Relaxed structures: P4/mmm TiAl(101) on I41md NbAs(001)

5 cells of TiAl(101) on 6 of NbAs(001), with [1-2-1] along [2-10]; the film is strained by +3.4% and +0.0% in the plane and −0.5% along its normal. The learned potential PET-MAD placed the film on the substrate, for up to three pairs of terminations. DFT then relaxed up to 6 Å on each side of the interface, with the rest of the substrate held and the rest of the film rigid, and the same atoms of each slab alone.

The interface (25 Al, 24 As, 24 Nb and 25 Ti atoms), relaxed in r2SCAN+rVV10:
98
Lattice="3.4535 6.9071 0 -6.9071 6.9071 0 0 0 34.56" pbc="T T F"
As -1.729 5.173 6.727
As 1.724 5.173 6.727
As -5.183 8.627 6.727
As -1.729 8.627 6.727
As 1.724 8.627 6.727
As -1.729 12.08 6.727
Nb 0 3.447 7.652
Nb -3.453 6.901 7.652
Nb 0 6.901 7.652
Nb -3.453 10.354 7.652
Nb 0 10.354 7.652
Nb -3.453 13.808 7.652
As 0.001 1.72 9.651
As -3.453 5.173 9.651
As 0.001 5.173 9.651
As -3.453 8.627 9.651
As 0.001 8.627 9.651
As -3.453 12.08 9.651
Nb -1.725 3.448 10.624
Nb -5.179 6.902 10.624
Nb -1.725 6.902 10.624
Nb 1.728 6.902 10.624
Nb -5.179 10.355 10.624
Nb -1.725 10.355 10.624
As -0.005 0.007 12.58
As -3.466 3.473 12.573
As -0.003 3.455 12.574
As -3.458 6.923 12.579
As 0.002 6.912 12.568
As -3.448 10.365 12.581
Nb -1.736 5.205 13.513
Nb 1.729 5.171 13.531
Nb -5.185 8.644 13.544
Nb -1.724 8.643 13.546
Nb 1.706 8.644 13.523
Nb -5.191 5.199 13.551
As -1.731 3.508 15.471
As -1.643 6.922 15.512
As 1.704 6.906 15.487
As -5.194 6.958 15.546
As -5.153 10.311 15.542
As -1.725 10.386 15.546
Nb -3.462 12.111 16.331
Nb -0.093 1.755 16.391
Nb 0.05 5.143 16.432
Nb -3.459 5.248 16.386
Nb 0.027 8.693 16.386
Nb -3.374 8.582 16.466
Ti -1.751 11.153 18.424
Al -2.417 3.679 18.518
Ti -5.817 7.045 18.463
Al 1.661 7.815 18.585
Al 2.212 5.123 18.734
Al -3.179 6.599 18.742
Ti 0.326 2.981 18.773
Ti -0.508 5.807 18.837
Ti -1.148 8.548 18.809
Al -3.899 9.336 18.912
Ti -3.745 4.894 20.929
Al -3.061 12.476 20.916
Al -0.298 1.381 20.953
Ti 1.719 3.525 21.047
Al -1.013 4.178 20.995
Ti 1.064 6.285 21.005
Al -1.703 6.98 21.027
Ti -4.465 7.662 21.022
Ti 0.443 9.052 20.987
Al -2.36 9.77 21.009
Ti -1.54 2.606 23.285
Al 0.531 4.68 23.288
Ti -2.231 5.369 23.285
Al -4.994 6.062 23.288
Ti 2.604 6.75 23.285
Al -0.159 7.443 23.288
Ti -2.921 8.131 23.285
Al -5.685 8.825 23.288
Al -0.85 10.206 23.288
Ti -3.612 10.894 23.285
Ti 0.004 3.088 25.56
Al -2.763 3.786 25.583
Al 2.072 5.167 25.583
Ti -0.687 5.851 25.56
Al -3.453 6.549 25.583
Ti -6.212 7.232 25.56
Al 1.382 7.93 25.583
Ti -1.377 8.614 25.56
Al -4.144 9.311 25.583
Ti -2.068 11.377 25.56
Ti 1.532 3.593 27.813
Ti -3.993 4.975 27.813
Ti 0.841 6.356 27.813
Ti -4.684 7.737 27.813
Ti 0.151 9.119 27.813
Al -0.552 1.498 27.931
Al -1.243 4.261 27.931
Al -1.934 7.024 27.931
Al -2.624 9.787 27.931
Al -3.315 12.55 27.931

The strained slab of P4/mmm TiAl(101) alone (25 Al and 25 Ti atoms), relaxed in r2SCAN+rVV10:
50
Lattice="3.4535 6.9071 0 -6.9071 6.9071 0 0 0 22.4" pbc="T T F"
Al -2.57 3.804 6.558
Al 2.265 5.185 6.559
Al -3.261 6.566 6.558
Al 1.574 7.948 6.558
Al -3.951 9.329 6.559
Ti 0.172 3.087 6.679
Ti -0.519 5.849 6.679
Ti -6.045 7.231 6.68
Ti -1.21 8.612 6.679
Ti -1.901 11.375 6.679
Al -0.379 1.5 8.895
Ti 1.694 3.58 8.908
Al -1.07 4.262 8.895
Ti -3.832 4.961 8.908
Ti 1.003 6.343 8.908
Al -1.761 7.025 8.895
Ti -4.522 7.724 8.908
Ti 0.312 9.105 8.908
Al -2.451 9.788 8.895
Al -3.142 12.551 8.895
Ti -1.607 2.672 11.195
Al 0.465 4.746 11.197
Ti -2.297 5.434 11.195
Al -5.061 6.127 11.197
Ti 2.538 6.816 11.195
Al -0.226 7.509 11.197
Ti -2.988 8.197 11.195
Al -5.752 8.89 11.197
Al -0.917 10.272 11.197
Ti -3.679 10.96 11.195
Ti -0.063 3.154 13.47
Al -2.829 3.852 13.493
Al 2.006 5.233 13.493
Ti -0.753 5.917 13.47
Al -3.52 6.614 13.493
Ti -6.279 7.298 13.47
Al 1.315 7.996 13.493
Ti -1.444 8.679 13.47
Al -4.211 9.377 13.493
Ti -2.135 11.442 13.47
Ti 1.466 3.659 15.723
Ti -4.06 5.04 15.723
Ti 0.775 6.422 15.723
Ti -4.751 7.803 15.723
Ti 0.084 9.185 15.723
Al -0.619 1.564 15.84
Al -1.309 4.327 15.84
Al -2 7.09 15.84
Al -2.691 9.853 15.84
Al -3.382 12.615 15.84
